Relaxed structures from a DFT study of interstitial H near the interface of amorphous Hf0.5Zr0.5O2 on amorphous SiO2

They can include metastable forms and reference structures, such as a clean host or a free molecule. Learned potentials proposed many of the starting structures, and made any amorphous part.

A periodic cell (HHf20O150Si35Zr20, charge -1), relaxed in r2SCAN:
226
Lattice="11 0 0 0 11 0 0 0 24.4819" pbc="T T T"
O 7.065 3.714 0.062
Si 7.998 2.377 0.19
Hf 8.048 7.346 0.155
Zr 3.337 10.766 0.206
O 1.248 3.271 0.542
O 0.78 8.759 0.521
O 7.012 1.267 0.902
Hf 4.33 7.594 0.906
O 9.313 2.78 1.084
O 1.656 0.271 1.244
Zr 10.616 4.618 1.15
O 6.25 7.97 1.204
O 9.058 8.738 1.376
Hf 10.825 10.411 1.383
O 8.712 5.859 1.506
Zr 7.272 10.088 1.471
O 4.008 0.88 1.871
O 3.446 9.26 1.886
O 9.013 0.151 1.994
Zr 2.25 2.101 2.08
O 0.662 5.868 2.276
O 4.187 3.352 2.528
O 3.445 6.695 2.472
Hf 5.673 1.935 2.733
O 0.169 1.378 2.902
O 5.864 10.789 2.941
O 7.381 3.002 2.969
O 0.237 9.121 2.979
Hf 9.255 1.896 3.13
O 9.819 4.11 3.212
Hf 7.898 4.973 3.235
Hf 1.665 7.621 3.258
O 7.528 9.073 3.279
O 1.542 3.444 3.434
Zr 9.356 8.255 3.394
Zr 3.739 10.443 3.526
O 5.981 5.502 3.645
Zr 4.01 5.056 3.701
O 2.544 0.992 3.935
O 8.402 6.627 4.339
O 8.189 0.592 4.373
Zr 0.387 4.964 4.362
O 10.967 7.105 4.425
O 2.749 8.75 4.506
O 2.209 5.958 4.602
O 5.336 1.674 4.656
Zr 6.718 10.039 4.875
Hf 1.135 1.958 5.03
O 10.021 2.34 5.186
O 4.718 10.136 5.239
O 9.25 9.082 5.302
O 3.905 3.863 5.361
O 7.652 4.374 5.397
O 6.188 8.11 5.522
O 4.477 6.264 5.63
O 0.293 0.146 5.681
Zr 6.537 6.152 5.792
O 1.306 3.855 5.865
Zr 9.217 0.355 6.102
O 10.231 5.264 6.055
Zr 9.841 7.282 6.237
Hf 4.129 8.344 6.179
Hf 4.462 2.173 6.395
O 2.435 1.617 6.636
Hf 2.762 5.14 6.637
Zr 9.047 3.644 6.656
O 7.307 10.628 6.726
O 8.159 6.591 7.052
O 8.394 1.821 7.211
O 0.445 8.009 7.214
Zr 0.836 10.051 7.247
O 3.019 7.052 7.363
O 2.775 9.743 7.382
O 4.888 0.53 7.597
O 5.945 2.84 7.625
O 9.798 10.307 7.802
O 4.996 8.752 7.924
O 3.445 3.659 7.965
O 10.983 3.041 8.08
O 1.286 5.468 8.138
O 5.795 5.625 8.098
Zr 6.778 0.926 8.294
H 6.755 7.619 8.406
Zr 1.825 2.25 8.552
O 8.777 4.269 8.556
O 0.899 0.446 8.713
Hf 1.717 7.405 8.873
Hf 3.998 10.3 9.008
Hf 7.744 6.13 9.056
Hf 5.138 3.988 9.268
Zr 10.793 4.64 9.312
O 9.756 6.499 9.411
Hf 5.092 7.393 9.451
O 3.321 1.26 9.561
O 8.432 1.112 9.721
O 3.24 8.457 9.697
O 0.463 8.921 9.663
O 6.089 10.313 9.669
Zr 10.114 10.788 9.79
O 3.857 5.822 9.951
O 5.956 2.142 10.11
O 6.873 4.57 10.237
O 1.405 3.552 10.358
O 6.974 7.294 10.497
Hf 7.968 2.901 10.648
O 1.122 6.301 10.606
O 9.074 9.246 10.733
O 9.835 3.674 10.983
Zr 10.457 7.676 11.044
O 4.003 3.639 11.053
O 10.881 0.913 11.175
Zr 7.075 9.306 11.155
Hf 4.2 1.664 11.434
O 5.075 8.34 11.424
O 3.855 10.59 11.358
Hf 2.647 5.092 11.466
Hf 0.301 2.632 11.956
O 9.129 6.634 12.205
Si 4.169 9.331 12.317
O 7.369 10.89 12.289
O 2.388 1.884 12.428
O 7.82 2.448 12.527
O 0.367 8.067 12.742
O 5.41 1.553 12.978
O 1.028 4.362 13.041
Si 6.977 1.2 13.141
O 3.496 5.915 13.061
O 7.31 8.243 13.187
O 2.941 8.71 13.165
O 5.225 9.772 13.512
Si 8.451 7.109 13.558
O 0.321 1.919 13.842
Si 1.848 1.44 13.921
O 1.958 10.871 14.138
O 9.636 4.18 14.35
Si 0.081 7.683 14.277
Si 6.151 8.699 14.281
O 7.731 5.939 14.408
Si 4.314 6.061 14.434
Si 0.237 4.598 14.476
O 5.339 7.335 14.511
O 9.49 7.889 14.546
Si 2.332 9.374 14.52
O 7.384 0.949 14.694
O 5.073 4.639 14.683
O 0.424 6.179 14.709
O 2.782 2.187 14.992
O 1.037 8.65 15.143
Si 8.422 4.758 15.277
O 6.982 9.424 15.471
O 3.447 9.367 15.696
O 3.446 6.305 15.807
O 7.217 3.815 15.858
O 0.704 3.921 15.873
Si 7.606 10.9 15.877
Si 5.598 3.942 16.054
O 4.922 2.499 16.381
O 9.156 10.956 16.382
Si 3.371 2.047 16.484
O 9.196 5.356 16.564
O 0.266 1.492 16.95
O 3.081 0.567 17.043
O 6.782 0.342 17.193
Si 0.863 3.009 17.188
Si 3.352 9.995 17.178
O 5.068 4.876 17.294
Si 4.184 6.248 17.256
O 2.465 2.978 17.461
O 5.283 7.414 17.505
Si 9.973 0.715 17.566
O 4.73 9.884 17.937
Si 8.923 5.74 18.096
O 2.332 9.126 18.083
O 7.594 6.59 18.203
Si 6.154 10.42 18.34
O 9.117 1.872 18.351
O 3.076 6.522 18.408
O 0.122 3.546 18.539
O 10.164 6.608 18.629
Si 6.428 7.562 18.64
O 7.014 9.076 18.642
O 10.358 10.64 18.723
O 8.685 4.404 18.969
Si 2.585 7.907 19.133
Si 9.675 3.156 19.183
O 5.972 0.298 19.66
O 1.212 7.609 19.863
Si 10.666 7.26 20.008
O 5.902 7.13 20.116
Si 9.89 10.243 20.228
O 3.64 8.382 20.282
O 9.88 8.636 20.356
O 8.41 10.786 20.563
Si 7.02 0.545 20.84
O 9.703 2.876 20.793
O 7.22 2.131 20.935
O 10.466 6.182 21.205
Si 4.733 7.562 21.159
O 10.899 10.934 21.29
Si 8.392 2.877 21.758
O 3.967 6.28 21.78
O 7.855 4.352 22.118
O 6.34 0.003 22.191
O 5.419 8.517 22.294
Si 0.437 0.35 22.75
O 1.018 1.881 22.696
O 1.043 7.5 22.723
O 5.233 4.23 22.754
Si 10.669 6.58 22.769
O 2.624 4.117 22.857
Si 3.906 5.148 22.958
O 1.728 10.283 23.028
Si 6.152 9.712 23.114
O 8.567 2.062 23.162
Si 6.716 4.646 23.247
O 9.434 7.447 23.267
Si 2.01 2.809 23.606
O 6.785 6.183 23.637
Si 1.591 8.689 23.641
O 10.784 5.32 23.789
O 7.525 9.309 23.865
O 10.46 0.07 23.975
O 3.187 8.607 23.951
O 3.151 1.799 24.167
O 3.946 5.921 24.367
O 5.293 10.204 24.418

A periodic cell (HHf20O150Si35Zr20, charge -1), relaxed in r2SCAN:
226
Lattice="11 0 0 0 11 0 0 0 24.4819" pbc="T T T"
O 7.098 3.689 0.075
Hf 8.036 7.36 0.113
Si 8.043 2.35 0.185
Zr 3.288 10.712 0.295
O 0.78 8.638 0.472
O 1.227 3.279 0.562
O 7.067 1.207 0.857
Hf 4.319 7.556 0.966
O 9.359 2.768 1.07
Zr 10.625 4.659 1.143
O 6.242 7.968 1.219
O 1.546 0.24 1.309
Hf 10.783 10.237 1.265
O 8.716 5.813 1.361
O 9.066 8.709 1.388
Zr 7.315 10.106 1.499
O 3.979 0.821 1.918
O 3.446 9.251 1.941
O 9.118 0.162 2.011
Zr 2.249 2.11 2.104
O 0.606 5.928 2.317
O 4.179 3.284 2.431
O 3.364 6.688 2.509
Hf 5.67 1.903 2.721
O 7.403 2.915 2.859
Hf 7.804 4.909 3.015
O 0.228 9.104 2.984
O 5.912 10.81 2.965
O 0.276 1.694 3.053
Hf 9.311 1.937 3.141
O 9.787 4.164 3.178
O 7.575 9.112 3.303
O 1.797 3.662 3.433
O 5.847 5.413 3.437
Hf 1.645 7.636 3.354
Zr 9.368 8.219 3.458
Zr 3.787 4.933 3.61
Zr 3.75 10.454 3.596
O 2.571 1.028 3.986
O 8.246 6.571 4.144
O 8.289 0.607 4.403
Zr 0.301 5.029 4.408
O 10.905 7.119 4.5
O 2.751 8.796 4.579
O 5.335 1.727 4.654
O 2.14 6.012 4.675
Zr 6.828 10.057 4.934
Hf 1.142 2.057 5.042
O 7.514 4.275 5.108
O 9.989 2.504 5.233
O 4.814 10.122 5.251
O 3.923 3.942 5.377
Zr 6.461 6.134 5.425
O 9.161 8.987 5.378
O 4.451 6.348 5.569
O 6.287 8.122 5.589
O 0.3 0.257 5.656
O 1.285 3.919 5.877
O 10.183 5.319 6.13
Zr 9.247 0.575 6.181
Hf 4.207 8.371 6.237
Hf 4.489 2.255 6.404
Zr 9.685 7.34 6.492
O 2.479 1.676 6.645
Zr 8.788 3.874 6.583
Hf 2.756 5.2 6.651
O 7.38 10.747 6.772
O 7.941 6.007 6.926
O 8.354 2.001 7.227
O 0.454 8.055 7.224
Zr 0.925 10.091 7.15
O 2.882 9.758 7.302
O 3.126 7.061 7.498
O 4.918 0.611 7.575
O 5.95 2.99 7.643
O 9.933 10.468 7.777
O 3.454 3.728 7.992
H 8.596 7.976 7.973
O 5.112 8.759 8.004
O 1.27 5.497 8.11
O 0.068 2.943 8.18
Zr 6.786 1.051 8.326
O 5.705 5.828 8.323
Zr 1.889 2.232 8.581
O 1.133 0.326 8.729
O 8.776 4.197 8.666
Hf 1.667 7.395 8.904
Hf 7.772 6.093 8.959
Hf 4.006 10.38 8.996
Hf 5.113 4.082 9.347
Zr 10.833 4.581 9.318
O 9.797 6.424 9.366
Hf 4.888 7.403 9.477
O 3.447 1.335 9.597
O 8.461 1.141 9.722
O 3.151 8.568 9.699
O 0.405 8.893 9.702
O 6.048 10.494 9.684
Zr 10.191 10.763 9.776
O 3.692 5.865 10.044
O 6.908 7.597 9.957
O 6.006 2.264 10.124
O 6.891 4.689 10.291
O 1.446 3.552 10.412
Hf 8.016 2.978 10.612
O 1.069 6.27 10.611
O 9.071 9.297 10.751
O 9.884 3.711 11.034
Zr 10.38 7.636 11.005
O 10.975 0.933 11.108
O 4.032 3.696 11.132
Zr 7.058 9.399 11.062
O 5.08 8.362 11.412
O 3.869 10.632 11.386
Hf 4.242 1.711 11.483
Hf 2.579 5.086 11.558
Hf 0.313 2.626 11.976
O 8.945 6.626 12.056
Si 4.157 9.351 12.317
O 7.343 10.899 12.291
O 2.421 1.913 12.457
O 7.903 2.45 12.494
O 0.342 7.893 12.697
O 5.471 1.617 13.008
Si 7.036 1.237 13.134
O 1.022 4.362 13.093
O 3.465 5.932 13.132
O 7.239 8.226 13.112
O 2.906 8.714 13.125
Si 8.366 7.075 13.465
O 5.182 9.777 13.539
Si 1.87 1.446 13.938
O 0.334 1.896 13.853
O 2 10.88 14.141
Si 0.039 7.629 14.247
O 7.686 5.885 14.32
Si 6.14 8.703 14.26
O 9.635 4.171 14.376
O 9.436 7.823 14.442
Si 0.23 4.587 14.527
Si 4.309 6.066 14.486
O 5.338 7.341 14.549
Si 2.297 9.36 14.491
O 7.453 0.964 14.682
O 5.063 4.637 14.719
O 0.408 6.166 14.788
O 2.791 2.199 15.014
O 0.953 8.678 15.059
Si 8.394 4.763 15.255
O 7.024 9.423 15.416
O 3.383 9.296 15.689
Si 7.66 10.887 15.844
O 7.217 3.805 15.86
O 0.701 3.896 15.913
O 3.457 6.298 15.871
Si 5.601 3.923 16.075
O 9.214 10.924 16.342
O 4.944 2.468 16.392
Si 3.393 2.019 16.496
O 9.131 5.435 16.526
O 3.095 0.53 17.021
O 0.311 1.454 16.955
O 6.858 0.31 17.18
Si 0.896 2.97 17.213
Si 3.368 9.958 17.158
O 5.077 4.838 17.332
Si 4.202 6.216 17.313
Si 10.009 0.674 17.546
O 2.497 2.945 17.485
O 5.308 7.374 17.562
O 4.787 9.864 17.839
Si 8.93 5.725 18.087
O 2.383 9.108 18.115
O 9.153 1.827 18.336
O 7.614 6.565 18.319
Si 6.191 10.398 18.311
O 3.099 6.492 18.469
O 0.16 3.498 18.565
O 10.196 6.569 18.603
Si 6.441 7.542 18.706
O 7.027 9.053 18.671
O 10.373 10.586 18.694
O 8.713 4.354 18.906
Si 9.696 3.115 19.169
Si 2.602 7.888 19.168
O 5.993 0.282 19.627
O 1.206 7.609 19.858
Si 10.665 7.237 19.987
O 5.903 7.123 20.179
Si 9.908 10.213 20.205
O 3.637 8.361 20.336
O 9.864 8.605 20.333
O 8.441 10.786 20.556
Si 7.033 0.524 20.819
O 9.706 2.858 20.781
O 7.226 2.111 20.927
O 10.452 6.161 21.183
Si 4.731 7.544 21.218
O 10.959 10.892 21.239
Si 8.398 2.856 21.748
O 3.971 6.259 21.845
O 7.856 4.329 22.115
O 6.345 10.979 22.162
O 5.413 8.506 22.346
Si 0.459 0.298 22.716
O 1.029 1.834 22.72
Si 10.678 6.571 22.741
O 1.063 7.479 22.652
O 5.242 4.193 22.789
O 2.641 4.072 22.895
Si 3.916 5.11 23.009
O 1.752 10.236 23.04
Si 6.126 9.732 23.135
O 8.596 2.049 23.15
O 9.448 7.451 23.247
Si 6.73 4.618 23.258
Si 1.994 2.78 23.648
O 6.785 6.162 23.628
Si 1.623 8.627 23.607
O 10.826 5.327 23.766
O 7.504 9.335 23.894
O 10.434 10.967 23.889
O 3.198 8.549 23.993
O 3.101 1.769 24.274
O 3.963 5.871 24.429
O 5.244 10.248 24.404

A periodic cell (HHf20O150Si35Zr20, charge -1), relaxed in r2SCAN:
226
Lattice="11 0 0 0 11 0 0 0 24.4819" pbc="T T T"
O 7.033 3.734 0.035
Hf 8 7.383 0.143
Si 7.983 2.414 0.176
Zr 3.266 10.774 0.284
O 0.739 8.689 0.472
O 1.166 3.309 0.567
O 7.01 1.301 0.914
Hf 4.289 7.603 0.959
O 9.294 2.838 1.066
Zr 10.573 4.703 1.179
O 6.214 8.021 1.226
O 1.529 0.283 1.302
Hf 10.763 10.294 1.274
O 9.04 8.752 1.392
O 8.656 5.875 1.464
Zr 7.286 10.159 1.487
O 3.933 0.892 1.908
O 3.399 9.283 1.923
O 9.079 0.226 1.967
Zr 2.205 2.158 2.109
O 0.575 5.962 2.346
O 4.173 3.343 2.507
O 3.342 6.721 2.498
Hf 5.651 1.972 2.721
O 5.814 10.841 2.919
O 0.226 1.652 3.042
O 7.369 3.031 2.952
O 0.216 9.135 2.986
Hf 9.277 1.978 3.116
O 9.774 4.186 3.223
Hf 7.799 5.016 3.182
O 7.614 9.292 3.317
Hf 1.637 7.659 3.353
O 1.671 3.638 3.453
O 5.883 5.519 3.457
Zr 9.339 8.309 3.466
Zr 3.675 10.476 3.586
Zr 3.9 5.059 3.672
O 2.554 1.078 3.984
O 8.301 6.693 4.293
O 8.235 0.69 4.383
Zr 0.315 5.036 4.42
O 10.901 7.155 4.539
O 2.751 8.791 4.575
O 5.447 1.712 4.685
O 2.13 6.034 4.682
Zr 6.654 10.266 4.854
Hf 1.135 2.078 5.047
O 9.991 2.473 5.236
O 6.111 8.305 5.186
O 4.649 10.29 5.313
O 3.866 3.869 5.363
O 7.514 4.467 5.368
O 9.282 9.1 5.396
O 4.418 6.278 5.473
O 0.296 0.259 5.666
Zr 6.496 6.375 5.657
O 1.271 3.935 5.902
Zr 9.229 0.425 6.132
O 10.115 5.323 6.127
Hf 4.27 8.407 6.251
Hf 4.505 2.229 6.401
Zr 9.815 7.353 6.386
Zr 8.884 3.709 6.582
Hf 2.81 5.194 6.624
O 2.464 1.666 6.66
O 7.302 10.712 6.733
O 8.001 6.739 7.137
H 5.609 7.262 7.055
O 0.525 8.083 7.205
Zr 0.921 10.139 7.184
O 8.416 1.868 7.251
O 2.822 9.702 7.404
O 3.315 7.015 7.594
O 4.868 0.641 7.652
O 5.981 2.917 7.663
O 9.893 10.372 7.802
O 3.489 3.73 8.003
O 1.305 5.555 8.039
O 5.1 9.01 8.04
O 0.084 3.014 8.165
Zr 6.775 1.012 8.333
O 5.857 5.63 8.365
Zr 1.91 2.272 8.577
O 8.812 4.253 8.558
O 1.063 0.404 8.746
Hf 1.719 7.451 8.851
Hf 7.798 6.016 9.104
Hf 3.976 10.392 9.069
O 9.823 6.555 9.223
Zr 10.875 4.656 9.265
Hf 4.933 7.39 9.255
Hf 5.142 4.007 9.389
O 8.474 1.121 9.741
O 3.413 1.386 9.65
O 3.196 8.519 9.733
O 0.463 8.939 9.705
O 6.943 7.679 9.768
O 6.07 10.552 9.752
Zr 10.188 10.806 9.794
O 3.831 5.84 10.069
O 6.022 2.234 10.176
O 1.465 3.613 10.406
O 6.956 4.616 10.391
O 1.102 6.283 10.508
Hf 8.041 2.906 10.691
O 9.1 9.295 10.738
Zr 10.429 7.657 10.944
O 9.89 3.747 10.982
Zr 7.063 9.39 11.05
O 10.936 0.981 11.148
O 4.047 3.679 11.197
O 5.126 8.332 11.312
O 3.871 10.606 11.369
Hf 4.244 1.694 11.529
Hf 2.648 5.13 11.527
O 8.884 6.609 11.844
Hf 0.334 2.689 11.971
Si 4.176 9.279 12.242
O 7.403 10.851 12.327
O 2.41 1.908 12.457
O 7.944 2.405 12.559
O 0.396 7.645 12.654
O 5.502 1.557 13.03
O 7.236 8.156 13.037
O 2.9 8.683 13.046
O 1.01 4.374 13.141
Si 7.066 1.179 13.171
O 3.472 5.926 13.161
Si 8.351 6.975 13.304
O 5.198 9.692 13.478
O 0.325 1.915 13.847
Si 1.845 1.42 13.925
O 7.675 5.758 14.122
O 1.964 10.846 14.073
Si 0.048 7.513 14.211
Si 6.172 8.641 14.212
O 9.433 7.683 14.293
Si 2.271 9.325 14.408
O 9.657 4.162 14.499
Si 4.331 6.032 14.51
Si 0.259 4.548 14.604
O 5.385 7.286 14.552
O 7.48 0.926 14.718
O 5.055 4.587 14.729
O 0.433 6.124 14.914
O 0.908 8.658 14.948
O 2.789 2.122 15.016
Si 8.356 4.793 15.24
O 7.069 9.365 15.353
O 3.344 9.24 15.616
Si 7.693 10.812 15.84
O 7.223 3.79 15.851
O 3.524 6.282 15.918
O 0.731 3.839 15.984
Si 5.607 3.856 16.07
O 4.984 2.38 16.342
O 9.248 10.833 16.336
Si 3.436 1.937 16.478
O 8.897 5.676 16.487
O 0.358 1.359 16.946
O 3.18 0.446 17.008
Si 3.391 9.865 17.099
O 6.876 0.206 17.173
Si 0.951 2.867 17.247
Si 4.286 6.151 17.349
O 5.06 4.714 17.354
Si 10.053 0.579 17.537
O 2.554 2.843 17.496
O 5.506 7.194 17.569
O 4.829 9.682 17.739
Si 8.947 5.713 18.091
O 2.388 9.055 18.072
O 9.195 1.716 18.338
Si 6.188 10.286 18.284
O 3.214 6.502 18.511
O 0.238 3.346 18.628
O 10.281 6.471 18.581
O 8.789 4.235 18.697
O 7.736 6.499 18.732
O 7.059 8.982 18.692
O 10.415 10.496 18.687
Si 6.498 7.467 18.815
Si 9.729 3.025 19.144
Si 2.622 7.878 19.17
O 5.949 0.185 19.588
O 1.233 7.546 19.847
Si 10.689 7.18 19.974
O 5.828 7.138 20.247
Si 9.901 10.16 20.193
O 9.885 8.551 20.314
O 3.602 8.431 20.352
O 8.419 10.728 20.502
Si 7.009 0.468 20.763
O 9.645 2.861 20.765
O 7.196 2.058 20.862
O 10.448 6.145 21.203
O 10.909 10.886 21.242
Si 4.657 7.591 21.26
Si 8.322 2.844 21.713
O 3.857 6.321 21.863
O 7.757 4.316 22.049
O 6.332 10.962 22.126
O 5.355 8.523 22.399
Si 0.416 0.327 22.71
O 0.972 1.871 22.708
O 1.012 7.528 22.658
O 5.172 4.26 22.759
Si 10.633 6.61 22.754
O 2.565 4.125 22.904
Si 3.842 5.16 23.015
O 1.717 10.282 23.036
O 8.514 2.07 23.14
Si 6.1 9.755 23.144
Si 6.67 4.658 23.217
O 9.392 7.481 23.245
Si 1.929 2.82 23.644
O 6.777 6.196 23.606
Si 1.585 8.675 23.609
O 10.768 5.386 23.812
O 10.401 0.009 23.894
O 7.478 9.365 23.902
O 3.161 8.596 23.988
O 3.056 1.821 24.25
O 3.924 5.914 24.435
O 5.229 10.314 24.402

A periodic cell (HHf20O150Si35Zr20, charge -1), relaxed in r2SCAN:
226
Lattice="11 0 0 0 11 0 0 0 24.4819" pbc="T T T"
O 7.056 3.65 0.054
Si 8.021 2.342 0.188
Hf 8.073 7.324 0.166
Zr 3.288 10.732 0.264
O 1.251 3.244 0.544
O 0.806 8.617 0.479
O 7.085 1.21 0.942
Hf 4.343 7.565 0.92
O 9.345 2.739 1.07
Zr 10.62 4.633 1.126
O 1.546 0.272 1.249
O 6.261 7.961 1.232
Hf 10.783 10.229 1.232
O 8.718 5.749 1.395
O 9.072 8.711 1.359
Zr 7.305 10.045 1.502
O 3.968 0.845 1.904
O 3.403 9.223 1.908
O 9.144 0.11 2.077
Zr 2.249 2.117 2.106
O 0.685 5.881 2.225
O 4.253 3.306 2.484
O 3.446 6.661 2.473
Hf 5.714 1.914 2.737
O 7.402 3.03 2.939
O 0.263 1.676 3.05
O 0.352 9.226 2.983
O 5.838 10.777 2.956
Hf 9.284 1.945 3.102
O 9.829 4.14 3.211
Hf 7.91 5.019 3.181
Hf 1.678 7.622 3.223
O 7.553 9.122 3.311
O 1.803 3.622 3.434
O 5.949 5.473 3.57
Zr 9.473 8.513 3.582
Zr 3.704 10.434 3.56
Zr 3.948 4.982 3.656
O 2.548 1.005 3.989
Zr 0.419 5.034 4.322
O 8.133 0.698 4.363
O 8.338 6.668 4.362
O 0.006 7.115 4.357
O 2.782 8.731 4.537
O 5.382 1.704 4.679
O 2.253 5.997 4.667
Zr 6.703 10.11 4.882
Hf 1.11 2.017 5.025
O 9.969 2.358 5.218
O 4.685 10.197 5.291
O 3.94 3.905 5.407
O 7.612 4.38 5.387
O 6.159 8.197 5.496
O 9.117 9.306 5.486
Zr 6.558 6.214 5.632
O 4.508 6.315 5.646
O 0.269 0.205 5.778
O 1.317 3.863 5.87
O 10.187 5.221 6.039
Zr 9.172 0.449 6.051
Zr 9.757 7.274 6.079
Hf 4.157 8.364 6.175
Hf 4.474 2.204 6.386
Zr 9.008 3.68 6.617
Hf 2.762 5.188 6.609
O 2.45 1.631 6.665
O 7.245 10.74 6.76
O 7.996 6.667 7.109
O 0.411 8.066 7.158
O 8.423 1.852 7.29
Zr 0.835 10.059 7.295
O 2.757 9.753 7.422
O 3.135 7.052 7.5
O 4.863 0.603 7.651
O 5.93 2.924 7.656
H 8.971 9.538 7.767
O 9.618 10.245 7.89
O 3.423 3.703 8.015
O 5.072 8.763 7.971
O 0.003 3.082 8.107
O 1.248 5.52 8.095
Zr 6.77 1.025 8.316
O 5.752 5.77 8.253
Zr 1.823 2.285 8.508
O 8.761 4.247 8.597
O 0.689 0.516 8.699
Hf 1.636 7.425 8.819
Hf 7.755 6.037 9.013
Hf 4.023 10.337 9.03
Hf 5.078 4.043 9.321
Zr 10.801 4.661 9.315
O 9.731 6.504 9.417
Hf 4.886 7.376 9.41
O 3.216 1.226 9.602
O 0.405 8.968 9.649
O 3.155 8.498 9.721
O 6.076 10.459 9.696
O 8.438 1.172 9.8
O 6.926 7.635 9.873
Zr 10.101 10.883 9.945
O 3.763 5.802 10.019
O 5.92 2.222 10.144
O 6.846 4.653 10.315
O 1.375 3.575 10.398
O 1.076 6.311 10.573
Hf 7.937 2.964 10.702
O 9.044 9.291 10.766
O 9.818 3.688 11.019
Zr 10.415 7.69 11.008
O 3.96 3.647 11.099
Zr 7.028 9.372 11.108
O 3.891 10.573 11.349
O 10.878 0.873 11.371
Hf 4.166 1.672 11.45
O 5.086 8.292 11.39
Hf 2.579 5.097 11.516
Hf 0.286 2.676 11.998
O 8.994 6.649 12.073
Si 4.162 9.292 12.289
O 7.349 10.919 12.289
O 2.366 1.891 12.448
O 7.769 2.485 12.57
O 0.354 7.93 12.716
O 5.368 1.544 12.995
O 1.014 4.384 13.076
O 3.468 5.922 13.097
O 7.257 8.213 13.128
O 2.906 8.714 13.123
Si 6.941 1.212 13.158
Si 8.4 7.078 13.482
O 5.209 9.736 13.486
Si 1.834 1.446 13.944
O 0.325 1.982 13.897
O 1.905 10.869 14.119
O 7.707 5.888 14.327
Si 0.053 7.632 14.263
Si 6.141 8.677 14.265
O 9.633 4.159 14.362
Si 0.228 4.576 14.528
Si 4.298 6.047 14.464
O 5.332 7.318 14.534
O 9.453 7.839 14.466
Si 2.293 9.371 14.485
O 7.348 0.946 14.705
O 5.051 4.618 14.698
O 0.399 6.157 14.777
O 2.798 2.159 15.007
O 0.989 8.649 15.091
Si 8.399 4.749 15.255
O 6.998 9.409 15.431
O 3.409 9.353 15.655
O 7.206 3.802 15.847
O 3.439 6.287 15.84
O 0.705 3.907 15.919
Si 7.624 10.88 15.863
Si 5.59 3.914 16.061
O 9.189 10.951 16.318
O 4.937 2.46 16.387
Si 3.385 2.012 16.499
O 9.152 5.39 16.53
O 3.081 0.533 17.048
O 0.295 1.459 16.953
O 6.851 0.294 17.215
Si 0.884 2.973 17.218
Si 3.365 9.96 17.151
O 5.058 4.835 17.309
Si 4.174 6.207 17.29
Si 9.985 0.684 17.537
O 2.488 2.948 17.476
O 5.271 7.371 17.546
O 4.776 9.858 17.843
Si 8.917 5.719 18.083
O 2.372 9.081 18.069
O 7.578 6.541 18.242
O 9.136 1.84 18.328
Si 6.176 10.377 18.339
O 3.063 6.47 18.439
O 0.148 3.499 18.57
O 10.162 6.59 18.599
Si 6.418 7.516 18.681
O 7.01 9.027 18.672
O 10.335 10.583 18.676
O 8.705 4.364 18.928
Si 2.588 7.874 19.141
Si 9.684 3.117 19.18
O 5.967 0.251 19.658
O 1.192 7.616 19.839
Si 10.652 7.242 19.985
O 5.893 7.084 20.153
Si 9.89 10.215 20.197
O 3.64 8.349 20.289
O 9.853 8.609 20.336
O 8.423 10.782 20.553
Si 7.016 0.515 20.841
O 9.689 2.843 20.787
O 7.207 2.103 20.931
O 10.449 6.156 21.171
Si 4.724 7.532 21.189
O 10.95 10.902 21.213
Si 8.38 2.845 21.757
O 3.946 6.256 21.807
O 7.855 4.322 22.124
O 6.345 10.974 22.191
O 5.413 8.498 22.308
O 1.059 7.461 22.65
Si 0.451 0.294 22.696
O 1.025 1.827 22.699
Si 10.68 6.541 22.738
O 5.238 4.208 22.755
O 2.635 4.069 22.868
Si 3.905 5.112 22.978
O 1.73 10.223 23.02
Si 6.132 9.698 23.136
O 8.571 2.024 23.155
Si 6.719 4.619 23.261
O 9.453 7.409 23.264
Si 2.009 2.764 23.619
Si 1.626 8.614 23.595
O 10.831 5.279 23.737
O 6.787 6.154 23.657
O 3.207 8.557 23.95
O 7.507 9.292 23.882
O 10.418 10.964 23.862
O 3.144 1.752 24.187
O 3.955 5.886 24.388
O 5.253 10.199 24.419
